Relaxed surfaces of C6Si6N22Zr21 (P-3m1)

Miller indices refer to the conventional cell with roughly a = 3.2 Å, c = 72.5 Å. A slab's termination, or an adsorbate's site, needn't be the most stable one. Unless it was free, the lattice is the bulk crystal's, which may come from another functional.

A (0001) slab (12 C, 44 N, 12 Si and 42 Zr atoms), relaxed in PBEsol with the first 96 atoms held:
110
Lattice="3.1719 0 0 0 5.4939 0 0 0 87.4558" pbc="T T F"
Zr 0 1.831 12.873
Zr 1.586 4.578 12.873
N 1.586 0.916 14.267
N 0 3.663 14.267
Zr 0 0 15.559
Zr 1.586 2.747 15.559
N 0 1.831 16.852
N 1.586 4.578 16.852
Zr 1.586 0.916 18.246
Zr 0 3.663 18.246
N 0 1.831 19.639
N 1.586 4.578 19.639
Zr 0 0 20.931
Zr 1.586 2.747 20.931
N 1.586 0.916 22.225
N 0 3.663 22.225
Zr 0 1.831 23.619
Zr 1.586 4.578 23.619
N 1.586 0.916 25.012
N 0 3.663 25.012
Zr 0 0 26.304
Zr 1.586 2.747 26.304
N 0 1.831 27.598
N 1.586 4.578 27.598
Zr 1.586 0.916 28.992
Zr 0 3.663 28.992
N 0 1.831 30.385
N 1.586 4.578 30.385
Zr 0 0 31.677
Zr 1.586 2.747 31.677
N 1.586 0.916 32.97
N 0 3.663 32.97
Zr 0 1.831 34.366
Zr 1.586 4.578 34.366
N 1.586 0.916 35.759
N 0 3.663 35.759
Zr 0 0 37.05
Zr 1.586 2.747 37.05
N 0 1.831 38.336
N 1.586 4.578 38.336
Zr 1.586 0.916 39.742
Zr 0 3.663 39.742
N 0 1.831 41.126
N 1.586 4.578 41.126
Zr 0 0 42.415
Zr 1.586 2.747 42.415
N 1.586 0.916 43.588
N 0 3.663 43.588
Si 1.586 0.916 45.338
Si 0 3.663 45.338
C 0 1.831 45.937
C 1.586 4.578 45.937
Si 0 1.831 47.833
Si 1.586 4.578 47.833
C 1.586 0.916 48.45
C 0 3.663 48.45
Si 1.586 0.916 50.337
Si 0 3.663 50.337
C 0 0 50.98
C 1.586 2.747 50.98
C 0 0 52.594
C 1.586 2.747 52.594
Si 0 1.831 53.237
Si 1.586 4.578 53.237
C 0 1.831 55.125
C 1.586 4.578 55.125
Si 1.586 0.916 55.741
Si 0 3.663 55.741
C 1.586 0.916 57.637
C 0 3.663 57.637
Si 0 1.831 58.237
Si 1.586 4.578 58.237
N 0 1.831 59.986
N 1.586 4.578 59.986
Zr 0 0 61.16
Zr 1.586 2.747 61.16
N 1.586 0.916 62.448
N 0 3.663 62.448
Zr 0 1.831 63.833
Zr 1.586 4.578 63.833
N 1.586 0.916 65.238
N 0 3.663 65.238
Zr 0 0 66.524
Zr 1.586 2.747 66.524
N 0 1.831 67.816
N 1.586 4.578 67.816
Zr 1.586 0.916 69.209
Zr 0 3.663 69.209
N 0 1.831 70.605
N 1.586 4.578 70.605
Zr 0 0 71.898
Zr 1.586 2.747 71.898
N 1.586 0.916 73.19
N 0 3.663 73.19
Zr 0 1.831 74.582
Zr 1.586 4.578 74.582
Zr 1.586 0.69 7.764
N 0 1.702 8.839
N 1.586 4.621 8.976
Zr 1.586 2.717 10.077
Zr 0 5.435 10.304
N 1.586 0.925 11.501
N 0 3.602 11.483
N 1.586 0.857 75.972
N 0 3.672 75.954
Zr 1.586 2.69 77.154
Zr 0 5.467 77.379
N 0 1.876 78.481
N 1.586 4.452 78.618
Zr 0 3.44 79.692

A (0001) slab (6 C, 22 N, 6 Si and 21 Zr atoms), relaxed in PBEsol:
55
Lattice="3.1719 0 0 -1.5859 2.7469 0 0 0 85.8419" pbc="T T F"
C 0 0 7.745
Si 0 1.831 8.079
C 0 1.831 10.065
Si 1.586 0.916 10.638
C 1.586 0.916 12.552
Si 0 1.831 13.135
N 0 1.831 14.897
Zr 0 0 16.059
N 1.586 0.916 17.357
Zr 0 1.831 18.741
N 1.586 0.916 20.145
Zr 0 0 21.429
N 0 1.831 22.722
Zr 1.586 0.916 24.115
N 0 1.831 25.51
Zr 0 0 26.803
N 1.586 0.916 28.096
Zr 0 1.831 29.488
N 1.586 0.916 30.882
Zr 0 0 32.176
N 0 1.831 33.469
Zr 1.586 0.916 34.861
N 0 1.831 36.255
Zr 0 0 37.548
N 1.586 0.916 38.841
Zr 0 1.831 40.235
N 1.586 0.916 41.628
Zr 0 0 42.921
N 0 1.831 44.214
Zr 1.586 0.916 45.607
N 0 1.831 47
Zr 0 0 48.294
N 1.586 0.916 49.587
Zr 0 1.831 50.98
N 1.586 0.916 52.373
Zr 0 0 53.666
N 0 1.831 54.96
Zr 1.586 0.916 56.354
N 0 1.831 57.746
Zr 0 0 59.038
N 1.586 0.916 60.332
Zr 0 1.831 61.727
N 1.586 0.916 63.12
Zr 0 0 64.413
N 0 1.831 65.697
Zr 1.586 0.916 67.101
N 0 1.831 68.485
Zr 0 0 69.783
N 1.586 0.916 70.945
Si 1.586 0.916 72.707
C 0 1.831 73.29
Si 0 1.831 75.204
C 1.586 0.916 75.777
Si 1.586 0.916 77.763
C 0 0 78.097
